Relaxed structures from a DFT study of the etch step (*O)2SiF2 + CH3F(g) → (*O)SiF3 + *OCH3 (CH3F breaking the Si-O back bond; once the site has reacted with 1 HF) on α-cristobalite SiO2(101) with 4.9 single silanols per nm²

They can include metastable forms, forms that only their symmetry keeps from distorting, and reference structures, such as a clean host or a free molecule. Many lattices were held, and may come from another functional. Learned potentials proposed many of the starting structures, and made any amorphous part.

A slab (1 C, 3 F, 19 H, 63 O and 32 Si atoms), relaxed in r2SCAN+rVV10 with the first 40 atoms held:
118
Lattice="12.8567 0 0 -2.0524 12.6918 0 0 0 25" pbc="T T F"
H 7.08 2.814 6
H 3.353 5.987 6
H -0.375 9.16 6
H 8.755 12.333 6
H 1.73 0.184 6.474
H 10.859 3.357 6.474
H 7.132 6.53 6.474
H 3.405 9.703 6.474
O 5.86 1.102 7.332
O 2.133 4.275 7.332
O 11.262 7.448 7.332
O 7.535 10.621 7.332
Si 6.589 2.542 7.355
Si 2.862 5.715 7.355
Si -0.866 8.888 7.355
Si 8.264 12.061 7.355
Si 2.254 0.295 7.843
O 9.267 0.518 7.774
Si 11.383 3.467 7.843
O 5.539 3.691 7.774
Si 7.656 6.64 7.843
O 1.812 6.864 7.774
Si 3.929 9.813 7.843
O 10.941 10.037 7.774
O 0 2.816 7.898
O 9.129 5.989 7.898
O 5.402 9.162 7.898
O 1.675 12.335 7.898
Si 5.232 0.017 8.345
O 2.383 1.84 8.29
Si 1.505 3.19 8.345
O 11.512 5.013 8.29
Si 10.634 6.363 8.345
O 7.785 8.186 8.29
Si 6.907 9.536 8.345
O 4.058 11.358 8.29
O 7.806 2.577 8.414
O 4.078 5.75 8.414
O 0.351 8.923 8.414
O 9.481 12.096 8.414
Si 9.108 1.721 8.849
O 10.408 2.675 8.868
Si 5.379 4.893 8.853
O 6.68 5.849 8.864
Si 1.65 8.065 8.855
O 2.953 9.023 8.865
Si 10.78 11.238 8.852
O -0.772 12.193 8.865
O 1.513 3.848 9.816
O 10.645 7.032 9.813
O 6.95 10.149 9.829
O 5.281 0.619 9.851
O 8.912 1.125 10.346
O 5.192 4.302 10.343
O 10.577 10.67 10.349
O 1.446 7.501 10.354
H 5.329 11.951 10.813
O -0.013 2.253 11.239
Si 0.804 3.651 11.247
O 9.048 5.51 11.224
Si 9.926 6.87 11.244
Si 4.548 0.493 11.287
O 5.427 8.575 11.347
Si 6.209 9.986 11.258
O 1.714 11.773 11.34
O 5.146 11.205 11.399
O 3.502 1.716 11.489
O -0.195 4.884 11.544
O 8.966 8.13 11.55
Si 9.38 1.492 11.864
Si 5.637 4.546 11.884
Si 1.898 7.726 11.895
Si 11.034 10.937 11.881
O 9.55 3.082 12.064
O -0.357 10.321 12.141
O 10.81 0.834 12.203
O 7.109 3.937 12.164
O 5.743 6.116 12.222
O 3.357 7.1 12.157
O -1.71 12.514 12.2
Si 8.648 4.397 12.338
O 2.011 9.296 12.26
Si 12.374 1.196 12.383
O 1.953 3.665 12.387
O 11.075 6.835 12.386
Si 4.902 7.482 12.431
O 7.36 10.069 12.395
Si 1.193 10.676 12.416
O 5.638 0.655 12.462
Si 3.282 2.792 12.691
Si -0.452 5.974 12.718
Si 8.69 9.209 12.73
O 8.269 0.867 12.84
O 4.565 3.768 12.815
O 0.816 6.973 12.836
O 9.957 10.213 12.85
Si 6.85 0.581 13.509
O -0.2 1.843 13.85
O 8.92 5.003 13.82
O 5.063 8.05 13.936
O 1.409 11.309 13.903
H 0.723 1.807 14.147
O 2.911 2.035 14.086
H 9.834 4.953 14.138
O -0.813 5.22 14.115
O 8.348 8.461 14.133
H 5.958 8.245 14.243
F 4.787 11.877 14.235
H -0.38 4.379 14.306
H 8.767 7.613 14.318
H 7.81 11.85 14.315
H 3.455 1.297 14.381
H 2.051 10.871 14.468
F 6.535 1.661 14.609
C 7.915 12.154 15.358
F 9.118 0.545 15.59
H 8.94 12.471 15.561
H 7.624 11.337 16.023

A slab (1 C, 3 F, 19 H, 63 O and 32 Si atoms), relaxed in r2SCAN+rVV10 with the first 40 atoms held:
118
Lattice="12.8567 0 0 -2.0524 12.6918 0 0 0 25" pbc="T T F"
H 7.08 2.814 6
H 3.353 5.987 6
H -0.375 9.16 6
H 8.755 12.333 6
H 1.73 0.184 6.474
H 10.859 3.357 6.474
H 7.132 6.53 6.474
H 3.405 9.703 6.474
O 5.86 1.102 7.332
O 2.133 4.275 7.332
O 11.262 7.448 7.332
O 7.535 10.621 7.332
Si 6.589 2.542 7.355
Si 2.862 5.715 7.355
Si -0.866 8.888 7.355
Si 8.264 12.061 7.355
Si 2.254 0.295 7.843
O 9.267 0.518 7.774
Si 11.383 3.467 7.843
O 5.539 3.691 7.774
Si 7.656 6.64 7.843
O 1.812 6.864 7.774
Si 3.929 9.813 7.843
O 10.941 10.037 7.774
O 0 2.816 7.898
O 9.129 5.989 7.898
O 5.402 9.162 7.898
O 1.675 12.335 7.898
Si 5.232 0.017 8.345
O 2.383 1.84 8.29
Si 1.505 3.19 8.345
O 11.512 5.013 8.29
Si 10.634 6.363 8.345
O 7.785 8.186 8.29
Si 6.907 9.536 8.345
O 4.058 11.358 8.29
O 7.806 2.577 8.414
O 4.078 5.75 8.414
O 0.351 8.923 8.414
O 9.481 12.096 8.414
Si 9.103 1.72 8.847
Si 1.65 8.062 8.85
Si 10.779 11.238 8.847
O 10.411 2.671 8.871
Si 5.378 4.891 8.856
O 6.683 5.844 8.867
O 2.95 9.022 8.868
O -0.772 12.192 8.867
O 1.547 3.941 9.764
O 10.668 7.002 9.825
O 6.937 10.143 9.835
O 5.232 0.616 9.866
O 8.89 1.149 10.348
O 1.442 7.463 10.336
O 10.566 10.658 10.337
O 5.2 4.293 10.352
O 0.392 2.141 11.189
Si 0.942 3.66 11.218
O 9.244 5.313 11.235
Si 4.53 0.445 11.308
Si 10.004 6.744 11.267
O 5.522 8.442 11.268
Si 6.249 9.892 11.281
O 1.725 11.71 11.357
O 3.489 1.661 11.581
O -0.199 4.74 11.589
O 8.987 7.945 11.613
O 5.159 11.029 11.614
O 11.097 0.831 11.817
Si 9.573 1.342 11.795
Si 5.719 4.478 11.879
Si 1.952 7.635 11.863
Si 11.097 10.826 11.854
O -0.312 10.134 12.026
H 5.562 11.843 11.966
O 7.196 3.866 12.089
O 3.42 7.006 12.059
O -1.544 12.383 12.245
Si 12.61 1.118 12.268
O 9.591 2.888 12.258
O 2.132 3.839 12.292
O 5.808 6.033 12.279
O 2.067 9.197 12.259
Si 8.734 4.256 12.363
O 11.166 6.766 12.397
Si 4.953 7.404 12.379
O 7.441 9.94 12.384
Si 1.211 10.557 12.371
O 5.632 0.577 12.513
Si 3.321 2.831 12.706
Si -0.387 5.877 12.738
Si 8.757 9.083 12.747
O 8.761 0.357 12.816
O 4.71 3.645 12.846
O 0.906 6.845 12.819
O 10.028 10.094 12.825
O -0.152 1.796 13.748
O 8.937 4.928 13.834
H 8.355 12.224 13.809
O 5.045 8.029 13.87
O 1.386 11.21 13.852
Si 6.027 0.497 14.047
C 7.387 12.674 14.037
H 0.754 1.833 14.103
O 2.77 2.218 14.11
H 9.847 4.92 14.166
O -0.741 5.153 14.156
H 5.923 8.239 14.21
O 8.449 8.39 14.185
H -0.364 4.279 14.31
H 8.763 7.49 14.327
F 7.018 1.638 14.46
F 4.547 11.79 14.452
H 6.769 11.943 14.549
H 3.326 1.594 14.595
H 1.463 10.612 14.6
H 9.576 0.863 14.671
F 4.791 0.721 15.019

A slab (1 C, 3 F, 19 H, 63 O and 32 Si atoms), relaxed in r2SCAN+rVV10 with the first 40 atoms held:
118
Lattice="12.8567 0 0 -2.0524 12.6918 0 0 0 25" pbc="T T F"
H 7.08 2.814 6
H 3.353 5.987 6
H -0.375 9.16 6
H 8.755 12.333 6
H 1.73 0.184 6.474
H 10.859 3.357 6.474
H 7.132 6.53 6.474
H 3.405 9.703 6.474
O 5.86 1.102 7.332
O 2.133 4.275 7.332
O 11.262 7.448 7.332
O 7.535 10.621 7.332
Si 6.589 2.542 7.355
Si 2.862 5.715 7.355
Si -0.866 8.888 7.355
Si 8.264 12.061 7.355
Si 2.254 0.295 7.843
O 9.267 0.518 7.774
Si 11.383 3.467 7.843
O 5.539 3.691 7.774
Si 7.656 6.64 7.843
O 1.812 6.864 7.774
Si 3.929 9.813 7.843
O 10.941 10.037 7.774
O 0 2.816 7.898
O 9.129 5.989 7.898
O 5.402 9.162 7.898
O 1.675 12.335 7.898
Si 5.232 0.017 8.345
O 2.383 1.84 8.29
Si 1.505 3.19 8.345
O 11.512 5.013 8.29
Si 10.634 6.363 8.345
O 7.785 8.186 8.29
Si 6.907 9.536 8.345
O 4.058 11.358 8.29
O 7.806 2.577 8.414
O 4.078 5.75 8.414
O 0.351 8.923 8.414
O 9.481 12.096 8.414
Si 9.106 1.72 8.85
O 10.408 2.673 8.867
Si 5.378 4.891 8.852
O 6.678 5.848 8.863
Si 1.652 8.067 8.859
O 2.954 9.023 8.863
Si 10.777 11.238 8.851
O -0.772 12.189 8.864
O 5.295 0.627 9.844
O 1.519 3.854 9.813
O 10.645 7.031 9.813
O 6.951 10.147 9.829
O 8.903 1.123 10.348
O 5.191 4.282 10.336
O 10.543 10.676 10.344
O 1.471 7.53 10.374
H 5.337 11.95 10.766
O 0.012 2.24 11.226
Si 0.818 3.646 11.246
O 9.045 5.505 11.221
Si 9.923 6.866 11.243
Si 4.56 0.488 11.275
Si 6.211 9.997 11.259
O 1.732 11.765 11.313
O 5.414 8.593 11.356
O 5.162 11.23 11.385
O 3.507 1.704 11.475
O -0.186 4.874 11.548
O 8.962 8.124 11.551
Si 9.386 1.485 11.862
Si 5.628 4.534 11.878
Si 1.892 7.76 11.927
Si 11.021 10.926 11.872
O 9.545 3.077 12.064
O -0.368 10.295 12.075
O 10.823 0.836 12.181
O 7.104 3.939 12.169
O 5.722 6.11 12.183
O 3.354 7.15 12.229
O -1.706 12.502 12.207
Si 8.644 4.393 12.335
O 1.978 9.323 12.331
O 5.653 0.656 12.448
Si 12.386 1.19 12.372
O 1.969 3.662 12.385
O 11.073 6.823 12.383
Si 4.918 7.488 12.441
O 7.36 10.071 12.395
Si 1.159 10.714 12.406
Si 3.286 2.766 12.689
Si -0.452 5.966 12.718
Si 8.684 9.206 12.732
O 4.563 3.754 12.815
O 0.809 6.973 12.843
O 8.297 0.858 12.865
O 9.962 10.195 12.853
Si 6.861 0.53 13.487
O -0.196 1.861 13.831
O 8.921 4.999 13.818
O 1.325 11.475 13.831
O 5.17 8.019 13.95
H 0.724 1.819 14.137
O 2.926 1.975 14.066
H 9.842 4.978 14.12
O -0.812 5.207 14.115
O 8.325 8.44 14.124
H 3.299 1.093 14.202
H 6.087 8.2 14.204
F 4.825 11.808 14.177
H -0.409 4.346 14.28
H 8.759 7.601 14.311
F 6.577 1.565 14.64
H 1.32 10.929 14.638
H 3.401 9.685 14.879
H 2.569 8.108 15.089
C 2.82 9.06 15.554
F 1.603 9.729 15.844
H 3.343 8.909 16.497

A slab (1 C, 3 F, 19 H, 63 O and 32 Si atoms), relaxed in r2SCAN+rVV10 with the first 40 atoms held:
118
Lattice="12.8567 0 0 -2.0524 12.6918 0 0 0 25" pbc="T T F"
H 7.08 2.814 6
H 3.353 5.987 6
H -0.375 9.16 6
H 8.755 12.333 6
H 1.73 0.184 6.474
H 10.859 3.357 6.474
H 7.132 6.53 6.474
H 3.405 9.703 6.474
O 5.86 1.102 7.332
O 2.133 4.275 7.332
O 11.262 7.448 7.332
O 7.535 10.621 7.332
Si 6.589 2.542 7.355
Si 2.862 5.715 7.355
Si -0.866 8.888 7.355
Si 8.264 12.061 7.355
Si 2.254 0.295 7.843
O 9.267 0.518 7.774
Si 11.383 3.467 7.843
O 5.539 3.691 7.774
Si 7.656 6.64 7.843
O 1.812 6.864 7.774
Si 3.929 9.813 7.843
O 10.941 10.037 7.774
O 0 2.816 7.898
O 9.129 5.989 7.898
O 5.402 9.162 7.898
O 1.675 12.335 7.898
Si 5.232 0.017 8.345
O 2.383 1.84 8.29
Si 1.505 3.19 8.345
O 11.512 5.013 8.29
Si 10.634 6.363 8.345
O 7.785 8.186 8.29
Si 6.907 9.536 8.345
O 4.058 11.358 8.29
O 7.806 2.577 8.414
O 4.078 5.75 8.414
O 0.351 8.923 8.414
O 9.481 12.096 8.414
Si 9.106 1.72 8.849
O 10.408 2.674 8.868
Si 5.378 4.891 8.852
O 6.678 5.848 8.863
Si 1.651 8.067 8.86
O 2.954 9.023 8.863
Si 10.777 11.238 8.851
O -0.772 12.189 8.865
O 5.294 0.625 9.845
O 1.518 3.853 9.813
O 10.644 7.029 9.814
O 6.954 10.147 9.829
O 8.903 1.123 10.347
O 5.191 4.281 10.336
O 10.544 10.676 10.344
O 1.467 7.533 10.376
H 5.335 11.946 10.752
O 0.009 2.239 11.224
Si 0.816 3.644 11.245
O 9.044 5.505 11.223
Si 9.923 6.865 11.244
Si 4.559 0.485 11.276
Si 6.211 9.997 11.258
O 1.734 11.761 11.317
O 5.413 8.593 11.352
O 5.164 11.232 11.38
O 3.506 1.701 11.477
O -0.19 4.871 11.547
O 8.964 8.125 11.552
Si 9.384 1.484 11.862
Si 5.627 4.533 11.877
Si 1.89 7.757 11.928
Si 11.021 10.928 11.872
O 9.544 3.076 12.062
O -0.369 10.296 12.08
O 10.822 0.836 12.182
O 7.102 3.938 12.169
O 5.72 6.11 12.183
O 3.352 7.148 12.223
O -1.706 12.502 12.206
Si 8.643 4.392 12.335
O 1.976 9.319 12.34
O 5.653 0.655 12.449
Si 12.384 1.191 12.372
O 1.967 3.659 12.384
O 11.072 6.821 12.385
Si 4.916 7.488 12.437
O 7.358 10.069 12.396
Si 1.159 10.711 12.411
Si 3.284 2.766 12.689
Si -0.453 5.963 12.72
Si 8.684 9.207 12.731
O 4.561 3.753 12.814
O 0.809 6.967 12.844
O 8.296 0.858 12.866
O 9.96 10.198 12.852
Si 6.863 0.513 13.484
O -0.196 1.861 13.831
O 8.921 4.993 13.82
O 1.324 11.475 13.835
O 5.164 8.022 13.945
H 0.725 1.819 14.134
O 2.924 1.975 14.066
H 9.841 4.967 14.121
O -0.811 5.203 14.117
O 8.327 8.443 14.124
H 3.301 1.095 14.204
H 6.079 8.204 14.202
F 4.83 11.782 14.155
H -0.408 4.341 14.279
H 8.767 7.607 14.316
H 1.322 10.936 14.647
F 6.575 1.529 14.653
H 3.368 9.65 14.831
H 2.551 8.094 15.199
C 2.827 9.076 15.581
F 1.631 9.769 15.891
H 3.406 8.992 16.5

A slab (1 C, 3 F, 19 H, 63 O and 32 Si atoms), relaxed in r2SCAN+rVV10 with the first 40 atoms held:
118
Lattice="12.8567 0 0 -2.0524 12.6918 0 0 0 25" pbc="T T F"
H 7.08 2.814 6
H 3.353 5.987 6
H -0.375 9.16 6
H 8.755 12.333 6
H 1.73 0.184 6.474
H 10.859 3.357 6.474
H 7.132 6.53 6.474
H 3.405 9.703 6.474
O 5.86 1.102 7.332
O 2.133 4.275 7.332
O 11.262 7.448 7.332
O 7.535 10.621 7.332
Si 6.589 2.542 7.355
Si 2.862 5.715 7.355
Si -0.866 8.888 7.355
Si 8.264 12.061 7.355
Si 2.254 0.295 7.843
O 9.267 0.518 7.774
Si 11.383 3.467 7.843
O 5.539 3.691 7.774
Si 7.656 6.64 7.843
O 1.812 6.864 7.774
Si 3.929 9.813 7.843
O 10.941 10.037 7.774
O 0 2.816 7.898
O 9.129 5.989 7.898
O 5.402 9.162 7.898
O 1.675 12.335 7.898
Si 5.232 0.017 8.345
O 2.383 1.84 8.29
Si 1.505 3.19 8.345
O 11.512 5.013 8.29
Si 10.634 6.363 8.345
O 7.785 8.186 8.29
Si 6.907 9.536 8.345
O 4.058 11.358 8.29
O 7.806 2.577 8.414
O 4.078 5.75 8.414
O 0.351 8.923 8.414
O 9.481 12.096 8.414
Si 9.107 1.72 8.849
O 10.408 2.674 8.868
Si 5.378 4.891 8.853
O 6.678 5.848 8.864
Si 1.651 8.068 8.86
O 2.954 9.023 8.863
Si 10.777 11.238 8.851
O -0.771 12.189 8.865
O 5.296 0.622 9.846
O 1.517 3.853 9.813
O 10.643 7.028 9.815
O 6.951 10.148 9.829
O 8.904 1.125 10.347
O 5.191 4.285 10.338
O 10.545 10.675 10.345
O 1.464 7.534 10.375
H 5.318 11.933 10.76
O 0.011 2.236 11.224
Si 0.816 3.642 11.246
O 9.043 5.503 11.224
Si 9.922 6.863 11.245
Si 4.559 0.481 11.276
O 5.422 8.581 11.348
Si 6.212 9.99 11.259
O 1.736 11.755 11.318
O 5.158 11.218 11.39
O 3.504 1.696 11.474
O -0.191 4.868 11.549
O 8.964 8.122 11.553
Si 9.386 1.483 11.862
Si 5.626 4.53 11.881
Si 1.888 7.754 11.927
Si 11.021 10.925 11.872
O 9.545 3.075 12.067
O -0.369 10.293 12.08
O 10.823 0.834 12.182
O 7.103 3.935 12.17
O 5.719 6.104 12.197
O 3.352 7.146 12.216
O -1.705 12.5 12.208
Si 8.643 4.391 12.337
O 1.975 9.315 12.346
O 5.653 0.654 12.448
Si 12.386 1.188 12.372
O 1.967 3.656 12.383
O 11.072 6.818 12.386
Si 4.915 7.485 12.437
O 7.358 10.065 12.398
Si 1.158 10.709 12.414
Si 3.283 2.759 12.687
Si -0.454 5.959 12.72
Si 8.685 9.203 12.733
O 4.562 3.744 12.814
O 0.808 6.963 12.843
O 8.297 0.855 12.864
O 9.96 10.195 12.853
Si 6.861 0.53 13.486
O -0.194 1.858 13.831
O 8.919 4.996 13.821
O 1.32 11.478 13.834
O 5.154 8.03 13.943
H 0.727 1.819 14.133
O 2.921 1.964 14.061
H 9.84 4.97 14.122
O -0.814 5.2 14.117
O 8.331 8.438 14.126
H 3.288 1.079 14.192
H 6.068 8.217 14.201
F 4.822 11.811 14.181
H -0.411 4.338 14.281
H 8.759 7.594 14.308
F 6.577 1.568 14.638
H 1.323 10.958 14.657
H 2.958 8.969 14.76
C 2.918 9.319 15.788
F 1.651 9.92 16
H 3.681 10.076 15.962
H 3.007 8.49 16.488

A slab (1 C, 3 F, 19 H, 63 O and 32 Si atoms), relaxed in r2SCAN+rVV10 with the first 40 atoms held:
118
Lattice="12.8567 0 0 -2.0524 12.6918 0 0 0 25" pbc="T T F"
H 7.08 2.814 6
H 3.353 5.987 6
H -0.375 9.16 6
H 8.755 12.333 6
H 1.73 0.184 6.474
H 10.859 3.357 6.474
H 7.132 6.53 6.474
H 3.405 9.703 6.474
O 5.86 1.102 7.332
O 2.133 4.275 7.332
O 11.262 7.448 7.332
O 7.535 10.621 7.332
Si 6.589 2.542 7.355
Si 2.862 5.715 7.355
Si -0.866 8.888 7.355
Si 8.264 12.061 7.355
Si 2.254 0.295 7.843
O 9.267 0.518 7.774
Si 11.383 3.467 7.843
O 5.539 3.691 7.774
Si 7.656 6.64 7.843
O 1.812 6.864 7.774
Si 3.929 9.813 7.843
O 10.941 10.037 7.774
O 0 2.816 7.898
O 9.129 5.989 7.898
O 5.402 9.162 7.898
O 1.675 12.335 7.898
Si 5.232 0.017 8.345
O 2.383 1.84 8.29
Si 1.505 3.19 8.345
O 11.512 5.013 8.29
Si 10.634 6.363 8.345
O 7.785 8.186 8.29
Si 6.907 9.536 8.345
O 4.058 11.358 8.29
O 7.806 2.577 8.414
O 4.078 5.75 8.414
O 0.351 8.923 8.414
O 9.481 12.096 8.414
Si 9.107 1.721 8.85
O 10.408 2.674 8.867
Si 5.379 4.893 8.851
O 6.679 5.85 8.862
Si 1.65 8.065 8.854
O 2.952 9.022 8.863
Si 10.78 11.237 8.853
O -0.773 12.192 8.864
O 1.513 3.848 9.815
O 10.649 7.038 9.81
O 6.956 10.151 9.827
O 5.27 0.618 9.852
O 5.199 4.298 10.339
O 1.449 7.491 10.349
O 10.574 10.671 10.35
O 8.908 1.131 10.351
H 5.355 11.968 10.787
O 0.001 2.242 11.238
Si 0.808 3.647 11.247
O 9.061 5.505 11.213
Si 9.932 6.869 11.241
Si 4.552 0.499 11.298
O 5.413 8.6 11.348
Si 6.214 10 11.256
O 5.17 11.235 11.388
O 1.716 11.782 11.37
O 3.513 1.728 11.507
O -0.199 4.873 11.545
O 8.966 8.122 11.55
Si 9.385 1.494 11.869
Si 5.651 4.561 11.875
Si 1.905 7.717 11.889
Si 11.039 10.928 11.881
O 9.559 3.083 12.073
O 3.366 7.092 12.145
O -0.352 10.309 12.128
O 10.817 0.832 12.195
O 7.119 3.946 12.163
O 5.765 6.136 12.19
O 2.018 9.288 12.248
O -1.705 12.505 12.209
Si 8.659 4.402 12.335
Si 12.381 1.188 12.382
O 1.957 3.67 12.387
O 11.084 6.835 12.379
Si 4.907 7.488 12.422
O 7.366 10.068 12.393
Si 1.196 10.664 12.425
O 5.657 0.667 12.457
Si 3.297 2.817 12.699
Si -0.448 5.969 12.716
Si 8.693 9.203 12.731
O 4.576 3.799 12.813
O 0.825 6.961 12.831
O 8.284 0.874 12.86
O 9.964 10.202 12.85
Si 6.862 0.544 13.506
O -0.199 1.842 13.848
O 8.93 5.023 13.812
O 5.064 8.037 13.933
O 1.403 11.263 13.924
O 2.946 2.09 14.113
H 9.843 4.976 14.134
O -0.813 5.22 14.117
O 8.35 8.455 14.133
H 0.718 1.795 14.159
H 5.953 8.251 14.245
F 4.803 11.813 14.175
H -0.384 4.378 14.309
H 8.749 7.594 14.307
H 7.744 11.743 14.294
H 3.589 1.488 14.5
H 2.011 10.792 14.5
F 6.53 1.577 14.648
C 7.969 12.11 15.296
H 8.967 12.554 15.324
F 9.09 0.407 15.621
H 7.885 11.302 16.026

A slab (1 C, 3 F, 19 H, 63 O and 32 Si atoms), relaxed in r2SCAN+rVV10 with the first 40 atoms held:
118
Lattice="12.8567 0 0 -2.0524 12.6918 0 0 0 25" pbc="T T F"
H 7.08 2.814 6
H 3.353 5.987 6
H -0.375 9.16 6
H 8.755 12.333 6
H 1.73 0.184 6.474
H 10.859 3.357 6.474
H 7.132 6.53 6.474
H 3.405 9.703 6.474
O 5.86 1.102 7.332
O 2.133 4.275 7.332
O 11.262 7.448 7.332
O 7.535 10.621 7.332
Si 6.589 2.542 7.355
Si 2.862 5.715 7.355
Si -0.866 8.888 7.355
Si 8.264 12.061 7.355
Si 2.254 0.295 7.843
O 9.267 0.518 7.774
Si 11.383 3.467 7.843
O 5.539 3.691 7.774
Si 7.656 6.64 7.843
O 1.812 6.864 7.774
Si 3.929 9.813 7.843
O 10.941 10.037 7.774
O 0 2.816 7.898
O 9.129 5.989 7.898
O 5.402 9.162 7.898
O 1.675 12.335 7.898
Si 5.232 0.017 8.345
O 2.383 1.84 8.29
Si 1.505 3.19 8.345
O 11.512 5.013 8.29
Si 10.634 6.363 8.345
O 7.785 8.186 8.29
Si 6.907 9.536 8.345
O 4.058 11.358 8.29
O 7.806 2.577 8.414
O 4.078 5.75 8.414
O 0.351 8.923 8.414
O 9.481 12.096 8.414
Si 9.103 1.719 8.849
Si 10.778 11.238 8.848
O 10.411 2.67 8.869
Si 5.377 4.891 8.856
O 6.683 5.843 8.866
Si 1.65 8.063 8.851
O 2.951 9.022 8.867
O -0.772 12.191 8.867
O 1.549 3.942 9.763
O 10.671 7.001 9.825
O 6.938 10.144 9.834
O 5.236 0.616 9.865
O 1.443 7.467 10.339
O 10.563 10.662 10.339
O 8.892 1.155 10.353
O 5.197 4.292 10.351
O 0.412 2.123 11.181
Si 0.949 3.647 11.216
O 9.26 5.293 11.227
Si 4.543 0.437 11.311
Si 10.013 6.729 11.267
O 5.533 8.427 11.255
Si 6.255 9.88 11.279
O 1.747 11.697 11.358
O 3.495 1.645 11.592
O -0.2 4.716 11.591
O 8.989 7.922 11.619
O 5.16 11.009 11.623
O 11.103 0.837 11.815
Si 9.576 1.337 11.803
Si 5.72 4.472 11.878
Si 1.954 7.627 11.867
Si 11.099 10.819 11.855
O -0.305 10.134 12.009
H 5.559 11.828 11.967
O 7.199 3.863 12.079
O 3.425 7.004 12.054
Si 12.616 1.115 12.268
O 9.586 2.878 12.284
O 2.141 3.831 12.287
O 5.811 6.025 12.283
O 2.063 9.186 12.281
O -1.55 12.374 12.263
Si 8.735 4.251 12.362
O 11.176 6.75 12.394
Si 4.959 7.399 12.373
O 7.45 9.924 12.381
Si 1.215 10.553 12.373
O 5.653 0.574 12.508
Si 3.325 2.822 12.709
Si -0.381 5.855 12.739
Si 8.764 9.065 12.748
O 8.771 0.335 12.815
O 4.716 3.635 12.846
O 0.913 6.822 12.816
O 10.038 10.072 12.825
O -0.143 1.814 13.739
O 8.929 4.946 13.825
H 8.387 12.242 13.806
O 5.057 8.033 13.859
O 1.372 11.218 13.851
Si 6.047 0.516 14.044
C 7.39 12.623 14.031
H 0.763 1.848 14.095
O 2.768 2.22 14.115
H 9.833 4.924 14.171
O -0.73 5.128 14.156
H 5.935 8.238 14.199
O 8.461 8.372 14.188
H -0.394 4.231 14.277
H 8.739 7.457 14.306
F 7.037 1.662 14.445
F 4.565 11.813 14.467
H 6.804 11.828 14.482
H 3.323 1.596 14.6
H 1.447 10.626 14.604
H 9.511 0.78 14.716
F 4.809 0.749 15.01

A slab (1 C, 3 F, 19 H, 63 O and 32 Si atoms), relaxed in r2SCAN+rVV10 with the first 40 atoms held:
118
Lattice="12.8567 0 0 -2.0524 12.6918 0 0 0 25" pbc="T T F"
H 7.08 2.814 6
H 3.353 5.987 6
H -0.375 9.16 6
H 8.755 12.333 6
H 1.73 0.184 6.474
H 10.859 3.357 6.474
H 7.132 6.53 6.474
H 3.405 9.703 6.474
O 5.86 1.102 7.332
O 2.133 4.275 7.332
O 11.262 7.448 7.332
O 7.535 10.621 7.332
Si 6.589 2.542 7.355
Si 2.862 5.715 7.355
Si -0.866 8.888 7.355
Si 8.264 12.061 7.355
Si 2.254 0.295 7.843
O 9.267 0.518 7.774
Si 11.383 3.467 7.843
O 5.539 3.691 7.774
Si 7.656 6.64 7.843
O 1.812 6.864 7.774
Si 3.929 9.813 7.843
O 10.941 10.037 7.774
O 0 2.816 7.898
O 9.129 5.989 7.898
O 5.402 9.162 7.898
O 1.675 12.335 7.898
Si 5.232 0.017 8.345
O 2.383 1.84 8.29
Si 1.505 3.19 8.345
O 11.512 5.013 8.29
Si 10.634 6.363 8.345
O 7.785 8.186 8.29
Si 6.907 9.536 8.345
O 4.058 11.358 8.29
O 7.806 2.577 8.414
O 4.078 5.75 8.414
O 0.351 8.923 8.414
O 9.481 12.096 8.414
Si 9.102 1.719 8.849
Si 1.653 8.063 8.85
Si 10.78 11.239 8.849
O 10.409 2.671 8.871
Si 5.372 4.89 8.851
O 6.684 5.836 8.869
O 2.952 9.025 8.866
O -0.772 12.193 8.866
O 1.536 3.948 9.759
O 10.68 6.961 9.844
O 6.947 10.149 9.832
O 5.251 0.634 9.855
O 5.134 4.285 10.334
O 1.47 7.472 10.34
O 10.583 10.665 10.345
O 8.89 1.154 10.354
O 0.454 2.134 11.221
Si 0.978 3.662 11.231
O 5.617 8.375 11.248
Si 4.576 0.444 11.305
O 9.295 5.285 11.326
Si 10.072 6.707 11.315
Si 6.294 9.848 11.284
O 1.794 11.701 11.347
O 3.515 1.63 11.61
O -0.168 4.721 11.634
O 9.054 7.91 11.656
O 5.171 10.941 11.659
O 11.12 0.844 11.778
Si 9.584 1.312 11.801
Si 5.718 4.424 11.837
O 7.19 3.768 11.909
Si 2.007 7.644 11.859
Si -1.719 10.828 11.856
O 3.478 7.013 12.037
O -0.26 10.154 12.003
H 5.554 11.773 11.985
Si 12.622 1.119 12.274
O 9.558 2.838 12.337
O 2.205 3.859 12.257
O 5.847 5.965 12.276
O 2.122 9.205 12.264
O -1.534 12.383 12.269
Si 8.683 4.198 12.351
O 11.237 6.73 12.435
Si 5.02 7.358 12.364
O 7.5 9.913 12.371
Si 1.264 10.563 12.367
O 5.717 0.583 12.474
Si 3.341 2.817 12.714
O 8.801 0.281 12.803
Si -0.295 5.864 12.793
O 0.971 6.866 12.821
Si 8.816 9.07 12.76
O 10.09 10.075 12.835
O 4.758 3.591 12.856
O -0.207 1.798 13.756
O 8.74 4.901 13.82
O 1.427 11.229 13.846
H 8.46 12.267 13.785
O 5.143 7.985 13.852
Si 6.119 0.614 14.007
C 7.428 12.541 14.004
H 0.687 1.912 14.122
O 2.744 2.231 14.11
O -0.419 5.173 14.25
H 6.032 8.161 14.184
O 8.49 8.408 14.212
F 7.106 1.791 14.345
H -0.672 4.244 14.269
H 8.926 7.574 14.42
H 6.904 11.667 14.381
F 4.651 11.945 14.51
H 3.275 1.588 14.593
H 8.428 4.38 14.566
H 1.513 10.634 14.595
H 9.458 0.65 14.748
F 4.886 0.885 14.967
